Monoclinic Ca3PBrI2 from first principles

This crystal was built from Cd3PClI2 (Pm; itself a constructed crystal) by replacing Cl by Br, then replacing Cd by Ca.

r2SCAN: meta-GGA DFT (our DFT code), gave the structure
HSE06: hybrid DFT (VASP), at the r2SCAN geometry
PBEsol: plane-wave DFT (our DFT code), relaxed for itself

Computing times, on virtual CPUs of a shared AMD EPYC server
Method | k-points | One run
r2SCAN (our DFT code) | 4×6×4 | 74 s on 1 CPU
PBEsol (our DFT code) | 4×6×4 | 40 s on 1 CPU
r2SCAN+SOC (our DFT code) | 4×6×4 | 77 s on 2 CPUs
rMGGAC (VASP) | 4×6×4 | not given
HISS+SOC (our DFT code) | 2×3×2 | 2.3 min on 2 CPUs
HSE06 (VASP) | 2×3×2 | not given
One run is the wall time to compute the 7-atom cell from scratch, at fixed geometry with those k-points, plus any analysis of its bands, orbitals and charges, which differs between methods.

The cell's proportions changed by 41% as it relaxed. To within 0.02 Å, the relaxed crystal has the higher symmetry Pmm2. In a test of crystals so near a higher symmetry, about one in twenty had stopped over 1 meV per atom short of its minimum. Spin-orbit coupling is left out of the properties listed below, though the crystal holds I. The formation energy's elemental references include the Br2 molecule, the I2 molecule and orthorhombic P.

Property | Method and value
Band gap (eV) | r2SCAN gives 2.51, HSE06 gives 3.00, PBEsol gives 2.06
Formation energy (eV/atom) | r2SCAN gives −1.779, PBEsol gives −1.581
Volume per atom (Å³) | r2SCAN gives 38.90, PBEsol gives 37.54
Harmonic-mean electron mass (m_e) | r2SCAN gives 0.704, PBEsol gives 0.683

In r2SCAN the gap is indirect; the valence edge is mainly P p; the conduction edge is mainly Ca d. Local-orbital LDA in the program GPAW disagrees on the harmonic-mean electron mass, giving 0.362 m_e.

At 0 K, r2SCAN finds a vibration that is very soft or unstable.

data_Ca3PBrI2
_symmetry_space_group_name_H-M 'Pm'
_symmetry_Int_Tables_number 6
_cell_length_a 6.003
_cell_length_b 5.05
_cell_length_c 8.983
_cell_angle_alpha 90
_cell_angle_beta 90.01
_cell_angle_gamma 90
loop_
_atom_site_label
_atom_site_fract_x
_atom_site_fract_y
_atom_site_fract_z
P1 0.9334 0 0.2786
Br1 0.4334 0.5 0.4394
Ca1 0.9333 0 0.9733
Ca2 0.4334 0 0.2779
Ca3 0.9334 0.5 0.413
I1 0.4333 0 0.9336
I2 0.9332 0.5 0.7643